Relaxed surfaces of Mo7Mg3O24 (P21)

Miller indices refer to the conventional cell with roughly a = 9.4 Å, b = 9.5 Å, c = 13.0 Å, beta = 90.3°. A slab's termination, or an adsorbate's site, needn't be the most stable one. Unless it was free, the lattice is the bulk crystal's, which may come from another functional.

A (001) slab (6 Mg, 14 Mo and 48 O atoms), relaxed in r2SCAN+U with the first 38 atoms held:
68
Lattice="9.4545 0 0 0 9.5015 0 0 0 27.3432" pbc="T T F"
O 8.801 8.752 8.961
Mo 2.136 2.41 9.162
Mo 2.537 7.151 9.209
O 5.305 0.776 9.574
O 8.682 5.558 9.565
O 0.994 1.103 9.976
O 3.508 5.921 9.953
O 3.173 3.044 10.395
O 1.39 7.973 10.488
Mo 9.435 9.221 10.636
Mg 4.739 4.397 10.654
O 7.914 0.759 10.952
Mo 6.049 1.129 11.087
O 6.347 5.687 11.109
Mo 8.044 5.938 11.11
O 8.384 7.685 11.435
O 5.827 2.8 11.5
O 5.372 0.104 12.308
O 0.561 0.128 12.45
O 8.832 4.879 12.391
O 4.022 4.854 12.533
O 3.566 7.551 13.341
O 1.009 2.934 13.406
O 3.046 0.937 13.732
Mo 1.349 1.187 13.731
Mo 3.344 5.88 13.754
O 1.479 5.51 13.889
Mo 9.413 4.47 14.205
Mg 4.654 9.148 14.187
O 8.003 3.222 14.353
O 6.22 7.795 14.446
O 5.885 1.17 14.888
O 8.399 5.854 14.865
O 0.711 0.808 15.276
O 4.088 5.527 15.267
Mo 6.857 2.401 15.632
Mo 7.257 7.161 15.679
O 0.592 4.001 15.88
O 5.471 4.612 6.145
O 8.604 9.347 6.073
O 5.727 1.865 6.898
O 8.404 6.664 6.876
Mo 7.973 8.315 7.247
Mo 6.173 3.558 7.281
O 7.959 3.762 7.296
O 6.239 8.517 7.381
Mg 4.773 0.378 7.697
Mg 9.324 5.066 7.688
O 3.051 1.58 7.959
O 1.488 6.416 8.043
O 1.192 3.666 8.436
O 3.507 8.359 8.424
O 5.527 3.961 8.904
O 3.864 8.711 15.936
O 5.886 3.608 16.418
O 8.2 8.418 16.406
O 7.905 1.666 16.798
O 6.341 6.331 16.881
Mg 4.62 5.128 17.144
Mg 0.069 0.316 17.153
O 3.154 3.765 17.46
O 1.433 8.513 17.545
Mo 1.419 3.564 17.595
Mo 3.22 8.308 17.559
O 3.664 6.615 17.942
O 0.988 1.914 17.966
O 3.921 9.362 18.695
O 0.788 4.597 18.767

A (001) slab with H added as an adsorbate (1 H, 6 Mg, 14 Mo and 48 O atoms, net moment 1 μB), relaxed in r2SCAN+U with the first 20 atoms held:
69
Lattice="9.4545 0 0 0 9.5015 0 0 0 27.3432" pbc="T T F"
O 5.471 4.612 6.146
O 8.604 9.347 6.075
O 5.727 1.865 6.9
O 8.404 6.664 6.877
Mo 7.973 8.315 7.248
Mo 6.173 3.558 7.282
O 7.959 3.762 7.297
O 6.239 8.517 7.382
Mg 4.773 0.378 7.698
Mg 9.324 5.066 7.69
O 3.051 1.58 7.96
O 1.488 6.416 8.044
O 1.192 3.666 8.437
O 3.507 8.359 8.425
O 5.527 3.961 8.905
O 8.801 8.752 8.962
Mo 2.136 2.41 9.163
Mo 2.537 7.151 9.211
O 5.305 0.776 9.575
O 8.682 5.558 9.566
O 0.969 1.141 9.983
O 3.521 5.958 9.988
O 3.166 3.061 10.393
O 1.42 8.014 10.477
Mg 4.753 4.407 10.627
Mo 9.419 9.222 10.604
O 7.913 0.796 10.95
Mo 6.061 1.143 11.095
O 6.317 5.735 11.105
Mo 8.021 5.957 11.114
O 8.404 7.714 11.43
O 5.809 2.796 11.537
O 5.444 0.099 12.338
O 0.58 0.146 12.439
O 8.742 4.917 12.398
O 3.987 4.865 12.502
O 3.642 7.554 13.375
O 0.978 2.882 13.477
O 3.072 0.921 13.703
Mo 1.367 1.152 13.731
Mo 3.322 5.884 13.72
O 1.467 5.547 13.848
Mo 9.415 4.486 14.239
Mg 4.699 9.193 14.205
O 7.948 3.293 14.528
O 6.321 8.023 14.774
O 5.748 1.34 14.939
O 8.37 5.956 14.959
O 4.059 5.477 15.238
O 0.747 0.641 15.269
Mo 6.816 2.431 15.756
Mo 7.332 7.156 15.894
O 0.697 4.068 15.976
O 3.757 8.788 16.007
O 5.906 3.608 16.645
O 8.374 8.259 16.771
O 7.835 1.555 16.859
O 6.319 6.305 17.019
Mg 0.022 0.419 17.128
Mg 4.639 5.116 17.107
Mo 1.427 3.607 17.624
O 3.167 3.863 17.581
Mo 3.32 8.37 17.648
O 1.044 1.91 17.946
O 1.381 8.545 17.897
O 3.714 6.697 17.963
H 0.925 7.701 18.04
O 4.161 9.376 18.711
O 0.735 4.623 18.798

A (001) slab with H added as an adsorbate (1 H, 6 Mg, 14 Mo and 48 O atoms, net moment 1 μB), relaxed in r2SCAN+U with the first 20 atoms held:
69
Lattice="9.4545 0 0 0 9.5015 0 0 0 27.3432" pbc="T T F"
O 5.471 4.612 6.146
O 8.604 9.347 6.075
O 5.727 1.865 6.9
O 8.404 6.664 6.877
Mo 7.973 8.315 7.248
Mo 6.173 3.558 7.282
O 7.959 3.762 7.297
O 6.239 8.517 7.382
Mg 4.773 0.378 7.698
Mg 9.324 5.066 7.69
O 3.051 1.58 7.96
O 1.488 6.416 8.044
O 1.192 3.666 8.437
O 3.507 8.359 8.425
O 5.527 3.961 8.905
O 8.801 8.752 8.962
Mo 2.136 2.41 9.163
Mo 2.537 7.151 9.211
O 5.305 0.776 9.575
O 8.682 5.558 9.566
O 0.968 1.139 9.981
O 3.53 5.955 9.965
O 3.167 3.051 10.392
O 1.414 8.007 10.481
Mg 4.738 4.403 10.638
Mo 9.429 9.228 10.605
O 7.914 0.776 10.95
Mo 6.063 1.15 11.092
O 6.338 5.725 11.105
Mo 8.037 5.938 11.121
O 8.405 7.676 11.439
O 5.817 2.807 11.529
O 5.442 0.112 12.328
O 0.573 0.145 12.433
O 8.755 4.845 12.42
O 3.906 4.885 12.457
O 1.065 2.924 13.395
O 3.662 7.577 13.353
O 3.082 0.91 13.681
Mo 1.386 1.184 13.696
Mo 3.255 5.917 13.685
O 1.425 5.717 13.839
Mo 9.404 4.452 14.201
Mg 4.719 9.168 14.196
O 7.965 3.125 14.477
O 6.42 8.043 14.661
O 5.7 1.325 14.972
O 8.282 5.843 14.964
O 3.972 5.451 15.209
O 0.784 0.757 15.262
Mo 6.862 2.362 15.742
O 0.722 4.036 15.844
Mo 7.313 7.143 15.846
O 3.885 8.627 16.001
O 6.061 3.623 16.648
O 8.413 8.194 16.703
O 7.869 1.445 16.832
Mg 4.692 5.02 16.976
O 6.171 6.43 16.966
Mg 0.083 0.334 17.117
O 3.282 3.554 17.302
Mo 1.547 3.562 17.492
Mo 3.312 8.276 17.612
O 1.623 8.721 17.75
O 0.943 2 17.984
O 3.467 6.362 18.006
H 2.67 5.956 18.408
O 1.201 4.784 18.64
O 4.222 9.168 18.721

A (001) slab with H added as an adsorbate (1 H, 6 Mg, 14 Mo and 48 O atoms, net moment 1 μB), relaxed in r2SCAN+U with the first 20 atoms held:
69
Lattice="9.4545 0 0 0 9.5015 0 0 0 27.3432" pbc="T T F"
O 5.471 4.612 6.146
O 8.604 9.347 6.075
O 5.727 1.865 6.9
O 8.404 6.664 6.877
Mo 7.973 8.315 7.248
Mo 6.173 3.558 7.282
O 7.959 3.762 7.297
O 6.239 8.517 7.382
Mg 4.773 0.378 7.698
Mg 9.324 5.066 7.69
O 3.051 1.58 7.96
O 1.488 6.416 8.044
O 1.192 3.666 8.437
O 3.507 8.359 8.425
O 5.527 3.961 8.905
O 8.801 8.752 8.962
Mo 2.136 2.41 9.163
Mo 2.537 7.151 9.211
O 5.305 0.776 9.575
O 8.682 5.558 9.566
O 0.96 1.144 9.964
O 3.514 5.956 9.998
O 3.16 3.059 10.403
O 1.418 8.011 10.468
Mg 4.746 4.412 10.629
Mo 9.419 9.223 10.6
O 7.914 0.796 10.963
Mo 6.061 1.149 11.094
O 6.307 5.76 11.073
Mo 8.011 5.966 11.11
O 8.404 7.721 11.428
O 5.813 2.805 11.526
O 5.427 0.121 12.343
O 0.633 0.139 12.405
O 8.691 4.938 12.427
O 4.039 4.905 12.535
O 0.932 2.887 13.42
O 3.584 7.584 13.423
Mo 1.366 1.173 13.704
Mo 3.308 5.9 13.738
O 3.079 0.973 13.767
O 1.464 5.529 13.803
Mo 9.418 4.488 14.246
Mg 4.713 9.189 14.209
O 7.927 3.342 14.59
O 6.232 7.845 14.667
O 5.916 1.213 15.022
O 8.455 5.983 15.018
O 0.66 0.666 15.197
O 3.966 5.488 15.294
Mo 6.857 2.426 15.829
O 0.757 3.989 15.947
Mo 7.283 7.132 15.857
O 3.826 8.856 16.05
O 5.805 3.532 16.659
O 8.16 8.388 16.691
O 7.957 1.695 16.968
O 6.314 6.239 16.996
Mg 0.045 0.333 17.071
Mg 4.608 5.136 17.143
O 1.424 8.405 17.489
Mo 1.419 3.499 17.616
Mo 3.163 8.388 17.589
O 3.114 3.957 17.744
O 1.275 1.737 17.855
O 3.731 6.792 17.987
O 0.53 4.291 18.817
O 3.689 0.106 18.901
H 3.173 0.927 18.926

A (001) slab with H added as an adsorbate (1 H, 6 Mg, 14 Mo and 48 O atoms, net moment 1 μB), relaxed in r2SCAN+U with the first 20 atoms held:
69
Lattice="9.4545 0 0 0 9.5015 0 0 0 27.3432" pbc="T T F"
O 5.471 4.612 6.146
O 8.604 9.347 6.075
O 5.727 1.865 6.9
O 8.404 6.664 6.877
Mo 7.973 8.315 7.248
Mo 6.173 3.558 7.282
O 7.959 3.762 7.297
O 6.239 8.517 7.382
Mg 4.773 0.378 7.698
Mg 9.324 5.066 7.69
O 3.051 1.58 7.96
O 1.488 6.416 8.044
O 1.192 3.666 8.437
O 3.507 8.359 8.425
O 5.527 3.961 8.905
O 8.801 8.752 8.962
Mo 2.136 2.41 9.163
Mo 2.537 7.151 9.211
O 5.305 0.776 9.575
O 8.682 5.558 9.566
O 0.969 1.139 9.976
O 3.523 5.957 9.985
O 3.167 3.057 10.394
O 1.421 8.012 10.478
Mg 4.749 4.403 10.621
Mo 9.421 9.223 10.606
O 7.914 0.797 10.949
Mo 6.063 1.145 11.093
O 6.316 5.734 11.104
Mo 8.02 5.955 11.115
O 8.407 7.71 11.433
O 5.81 2.799 11.536
O 5.449 0.099 12.334
O 0.588 0.163 12.434
O 8.735 4.909 12.4
O 3.943 4.844 12.476
O 3.658 7.533 13.337
O 1.061 2.907 13.457
O 3.089 0.882 13.724
Mo 1.392 1.166 13.726
Mo 3.297 5.875 13.691
O 1.434 5.574 13.858
Mo 9.415 4.463 14.233
Mg 4.73 9.157 14.199
O 8.033 3.166 14.475
O 6.401 8.029 14.705
O 5.743 1.326 14.96
O 8.294 5.848 14.996
O 4.046 5.454 15.2
O 0.751 0.697 15.265
Mo 6.895 2.36 15.737
Mo 7.308 7.132 15.887
O 0.697 4.051 15.979
O 3.873 8.586 15.988
O 6.085 3.617 16.625
O 8.394 8.202 16.735
O 7.87 1.441 16.836
Mg 4.684 4.986 17.007
O 6.172 6.401 17.001
Mg 0.105 0.329 17.149
O 3.295 3.535 17.268
Mo 1.559 3.546 17.539
Mo 3.314 8.242 17.609
O 1.627 8.683 17.756
O 0.95 1.968 18.01
O 3.462 6.334 18.007
H 2.674 5.917 18.429
O 1.287 4.749 18.736
O 4.236 9.138 18.705

A (001) slab (6 Mg, 14 Mo and 48 O atoms), relaxed in r2SCAN+U with the first 20 atoms held:
68
Lattice="9.4545 0 0 0 9.5015 0 0 0 27.3432" pbc="T T F"
O 5.471 4.612 6.146
O 8.604 9.347 6.075
O 5.727 1.865 6.9
O 8.404 6.664 6.877
Mo 7.973 8.315 7.248
Mo 6.173 3.558 7.282
O 7.959 3.762 7.297
O 6.239 8.517 7.382
Mg 4.773 0.378 7.698
Mg 9.324 5.066 7.69
O 3.051 1.58 7.96
O 1.488 6.416 8.044
O 1.192 3.666 8.437
O 3.507 8.359 8.425
O 5.527 3.961 8.905
O 8.801 8.752 8.962
Mo 2.136 2.41 9.163
Mo 2.537 7.151 9.211
O 5.305 0.776 9.575
O 8.682 5.558 9.566
O 0.962 1.144 9.978
O 3.527 5.956 9.973
O 3.166 3.054 10.394
O 1.416 8.013 10.48
Mg 4.751 4.401 10.627
Mo 9.423 9.229 10.605
O 7.904 0.771 10.951
Mo 6.054 1.148 11.097
O 6.343 5.719 11.123
Mo 8.043 5.943 11.125
O 8.408 7.689 11.439
O 5.828 2.809 11.524
O 5.411 0.128 12.338
O 0.556 0.172 12.435
O 8.781 4.9 12.432
O 3.958 4.836 12.465
O 3.683 7.541 13.253
O 0.934 2.971 13.466
O 3.039 1.006 13.657
Mo 1.337 1.22 13.708
Mo 3.345 5.898 13.679
O 1.473 5.585 13.835
Mg 4.646 9.214 14.215
Mo 9.42 4.552 14.28
O 7.971 3.355 14.543
O 6.298 8 14.656
O 5.783 1.346 14.932
O 8.437 5.991 14.878
O 4.121 5.477 15.168
O 0.733 0.758 15.251
Mo 6.83 2.446 15.769
Mo 7.303 7.211 15.823
O 3.698 8.723 15.847
O 0.664 4.164 15.914
O 5.918 3.631 16.644
O 8.291 8.363 16.649
O 7.877 1.591 16.851
O 6.339 6.332 16.953
Mg 4.617 5.166 17.104
Mg 0.099 0.38 17.189
O 3.197 3.782 17.495
Mo 3.235 8.349 17.537
Mo 1.46 3.671 17.639
O 1.485 8.668 17.732
O 3.591 6.622 17.851
O 0.951 2.035 17.956
O 4.153 9.336 18.578
O 0.874 4.699 18.839
